Relaxed surfaces of Zr3Sc4N8Rb (C2/m)

Miller indices refer to the conventional cell with roughly a = 5.6 Å, b = 9.7 Å, c = 22.5 Å, beta = 94.8°. A slab's termination, or an adsorbate's site, needn't be the most stable one. Unless it was free, the lattice is the bulk crystal's, which may come from another functional.

A (110) slab (72 N, 9 Rb, 36 Sc and 27 Zr atoms), relaxed in r2SCAN with the first 61 atoms held:
144
Lattice="5.6072 0 0 0.9321 22.459 0 0 0 30.3425" pbc="T T F"
N 2.802 12.875 12.252
Zr 0.934 13.866 12.321
N 4.67 15.316 12.428
Sc 2.804 16.575 12.523
N 0.941 17.886 12.598
Sc 4.666 19.166 12.705
N 2.789 20.464 12.794
Zr 0.931 21.761 12.895
N 3.748 0.599 12.996
Sc 1.872 1.897 13.084
N 5.596 3.177 13.191
Sc 3.734 4.488 13.266
N 1.867 5.747 13.361
Zr 5.603 7.197 13.468
N 3.736 8.188 13.537
Rb 1.867 10.473 13.702
N 5.605 12.758 13.866
Zr 3.737 13.75 13.939
N 1.867 15.2 14.043
Sc 5.61 16.459 14.124
N 3.744 17.77 14.241
Sc 1.869 19.049 14.324
N 5.605 20.347 14.413
Sc 3.725 21.645 14.504
N 0.922 0.483 14.597
Zr 4.665 1.785 14.708
N 2.817 3.06 14.791
Sc 0.937 4.371 14.885
N 4.67 5.637 14.977
Zr 2.803 7.08 15.081
N 0.932 8.072 15.152
Rb 4.67 10.357 15.317
N 2.801 12.642 15.481
Zr 0.93 13.634 15.552
N 4.67 15.077 15.656
Sc 2.796 16.343 15.748
N 0.917 17.654 15.842
Zr 4.675 18.929 15.925
N 2.812 20.23 16.036
Sc 0.941 21.528 16.129
N 3.735 0.367 16.22
Sc 1.864 1.664 16.309
N 5.597 2.944 16.392
Sc 3.73 4.255 16.509
N 1.867 5.514 16.59
Zr 5.603 6.964 16.694
N 3.735 7.956 16.767
Rb 1.866 10.241 16.931
N 5.605 12.526 17.096
Zr 3.737 13.517 17.165
N 1.866 14.967 17.272
Sc 5.607 16.226 17.367
N 3.744 17.537 17.442
Sc 1.862 18.817 17.549
N 5.593 20.115 17.637
Zr 3.734 21.412 17.738
N 0.944 0.25 17.839
Sc 4.675 1.548 17.928
N 2.792 2.828 18.035
Sc 0.93 4.139 18.11
N 4.67 5.398 18.205
Rb 3.718 14.317 6.553
N 5.241 20.888 8.164
Zr 3.55 21.943 8.283
N 0.831 0.934 8.362
Sc 4.611 2.214 8.457
N 1.259 8.222 8.459
N 2.825 3.451 8.558
Sc 0.967 4.833 8.631
N 4.816 5.95 8.704
Zr 3.042 7.351 8.662
N 2.57 13.395 8.839
Zr 0.781 14.268 9.195
N 4.58 15.603 9.315
Rb 1.878 10.75 9.498
Sc 2.77 16.79 9.464
Sc 4.856 19.416 9.502
N 1.01 18.085 9.591
Sc 6.414 21.95 9.581
N 3.656 0.798 9.72
N 2.814 20.758 9.691
Zr 1.829 2.121 9.828
N 5.611 3.383 9.928
Zr 5.808 7.466 10.01
Sc 3.801 4.694 10.068
N 1.97 5.972 10.078
N 3.814 8.351 10.17
N 5.589 13.061 10.525
Zr 3.617 13.956 10.521
N 1.81 15.421 10.762
Sc 5.544 16.705 10.888
N 3.701 17.984 10.956
Zr 1.877 19.253 11.051
N 5.607 20.547 11.199
Sc 3.708 21.874 11.382
N 0.893 0.7 11.453
Sc 4.66 1.996 11.558
N 2.784 3.263 11.627
Rb 4.696 10.616 11.703
Sc 0.932 4.618 11.758
N 4.698 5.811 11.832
Zr 2.858 7.351 11.836
N 0.991 8.26 11.869
Zr 2.853 6.871 18.309
N 0.987 7.808 18.424
Rb 4.676 10.112 18.741
N 2.752 12.442 18.763
Zr 0.888 13.373 18.776
N 4.672 14.886 18.823
Sc 2.828 16.109 18.881
N 0.984 17.428 19.023
Sc 4.658 18.725 19.106
N 2.806 20.033 19.244
Sc 0.892 21.292 19.392
N 3.716 0.115 19.524
Zr 1.876 1.438 19.626
N 5.636 2.725 19.709
Sc 3.8 4.018 19.769
N 1.953 5.322 19.951
N 3.805 7.722 20.144
Zr 5.772 6.789 20.16
Rb 1.885 9.987 20.545
N 5.542 12.292 20.467
Zr 3.568 13.203 20.634
N 1.783 14.684 20.613
Sc 5.542 15.974 20.573
N 3.726 17.282 20.717
Zr 1.796 18.552 20.696
N 5.551 19.771 20.808
N 0.877 0.026 20.882
Sc 3.556 21.171 20.874
Sc 4.662 1.297 20.992
N 2.836 2.588 21.091
Sc 0.955 3.946 21.202
N 4.802 5.146 21.298
Zr 2.98 6.502 21.459
N 1.239 7.514 21.769
Zr 0.762 13.314 21.945
N 4.563 14.687 21.954
Sc 2.816 15.922 22.014
N 2.501 12.264 22.11
N 0.954 17.277 22.079
Sc 4.865 18.47 22.186
Rb 4.74 9.777 22.751

A (110) slab (72 N, 9 Rb, 36 Sc and 27 Zr atoms), relaxed in r2SCAN with the first 60 atoms held:
144
Lattice="5.6072 0 0 0.9321 22.459 0 0 0 30.3241" pbc="T T F"
Rb 4.67 10.59 12.176
N 2.802 12.875 12.341
Zr 0.934 13.866 12.409
N 4.67 15.316 12.517
Sc 2.804 16.575 12.612
N 0.941 17.886 12.687
Sc 4.666 19.166 12.794
N 2.789 20.464 12.882
Zr 0.931 21.761 12.983
N 3.748 0.599 13.084
Sc 1.872 1.897 13.173
N 5.596 3.177 13.28
Sc 3.734 4.488 13.354
N 1.867 5.747 13.45
Zr 5.603 7.197 13.557
N 3.736 8.188 13.626
Rb 1.867 10.473 13.79
N 5.605 12.758 13.955
Zr 3.737 13.75 14.028
N 1.867 15.2 14.131
Sc 5.61 16.459 14.212
N 3.744 17.77 14.33
Sc 1.869 19.049 14.412
N 5.605 20.347 14.501
Sc 3.725 21.645 14.592
N 0.922 0.483 14.686
Zr 4.665 1.785 14.796
N 2.817 3.06 14.879
Sc 0.937 4.371 14.973
N 4.67 5.637 15.065
Zr 2.803 7.08 15.17
N 0.932 8.072 15.241
Rb 4.67 10.357 15.405
N 2.801 12.642 15.569
Zr 0.93 13.634 15.64
N 4.67 15.077 15.745
Sc 2.796 16.343 15.837
N 0.917 17.654 15.931
Zr 4.675 18.929 16.014
N 2.812 20.23 16.124
Sc 0.941 21.528 16.218
N 3.735 0.367 16.309
Sc 1.864 1.664 16.398
N 5.597 2.944 16.48
Sc 3.73 4.255 16.598
N 1.867 5.514 16.679
Zr 5.603 6.964 16.782
N 3.735 7.956 16.855
Rb 1.866 10.241 17.019
N 5.605 12.526 17.184
Zr 3.737 13.517 17.253
N 1.866 14.967 17.36
Sc 5.607 16.226 17.455
N 3.744 17.537 17.53
Sc 1.862 18.817 17.637
N 5.593 20.115 17.726
Zr 3.734 21.412 17.827
N 0.944 0.25 17.928
Sc 4.675 1.548 18.016
N 2.792 2.828 18.123
Rb 4.534 11.072 7.997
Sc 1.489 19.516 8.093
N 5.465 20.745 8.288
Zr 3.634 21.992 8.34
N 0.937 0.888 8.432
Sc 4.652 2.241 8.544
N 2.859 3.48 8.635
N 1.271 8.453 8.622
Sc 0.972 4.856 8.723
N 4.827 6.044 8.786
Zr 3.011 7.427 8.791
N 2.577 13.203 8.996
Zr 0.835 14.226 9.283
N 4.631 15.567 9.464
Sc 2.939 16.773 9.478
N 0.942 18.224 9.533
N 2.745 20.683 9.62
Sc 4.669 19.43 9.688
N 3.7 0.806 9.8
Sc 6.476 22.008 9.753
Zr 1.879 2.139 9.91
N 5.64 3.423 10.007
Sc 3.817 4.725 10.14
N 1.982 6.047 10.126
Zr 5.799 7.537 10.105
Rb 1.849 10.734 10.216
N 3.824 8.441 10.279
N 5.594 12.997 10.594
Zr 3.641 13.925 10.607
N 1.818 15.403 10.793
Sc 5.568 16.687 10.984
N 3.687 17.957 11.083
Zr 1.836 19.258 11.23
N 5.572 20.566 11.341
N 0.91 0.704 11.529
Sc 3.721 21.88 11.464
Sc 4.664 2 11.636
N 2.789 3.287 11.704
Sc 0.924 4.599 11.849
N 4.692 5.837 11.909
Zr 2.857 7.339 11.947
N 0.998 8.283 11.977
Sc 0.928 4.152 18.114
N 4.696 5.379 18.213
Zr 2.861 6.881 18.406
N 1 7.81 18.504
N 2.768 12.431 18.827
Rb 4.661 10.13 18.852
Zr 0.904 13.371 18.876
N 4.675 14.883 18.894
Sc 2.849 16.077 19
N 0.914 17.463 19.161
Sc 4.597 18.683 19.305
N 2.816 20.033 19.39
Sc 0.922 21.282 19.508
N 3.731 0.127 19.598
Zr 1.881 1.436 19.73
N 5.642 2.727 19.779
Sc 3.815 4.027 19.833
N 1.985 5.341 20.02
N 3.825 7.717 20.208
Zr 5.81 6.805 20.262
N 5.577 12.288 20.548
N 3.614 17.238 20.636
Rb 1.832 9.991 20.657
Zr 3.612 13.22 20.712
N 1.815 14.655 20.658
Sc 5.557 16.021 20.755
Zr 1.644 18.494 20.836
N 5.497 19.916 20.767
Sc 3.763 21.128 20.894
N 0.884 0.074 20.999
Sc 4.691 1.326 21.074
N 2.854 2.618 21.165
Sc 0.985 3.965 21.254
N 4.836 5.152 21.352
Zr 3.024 6.51 21.546
N 1.28 7.491 21.864
Zr 0.818 13.34 22.013
N 4.65 14.65 22.029
Sc 2.885 15.987 22.087
N 2.565 12.261 22.192
N 1.2 17.108 22.157
Rb 4.465 10.137 22.975
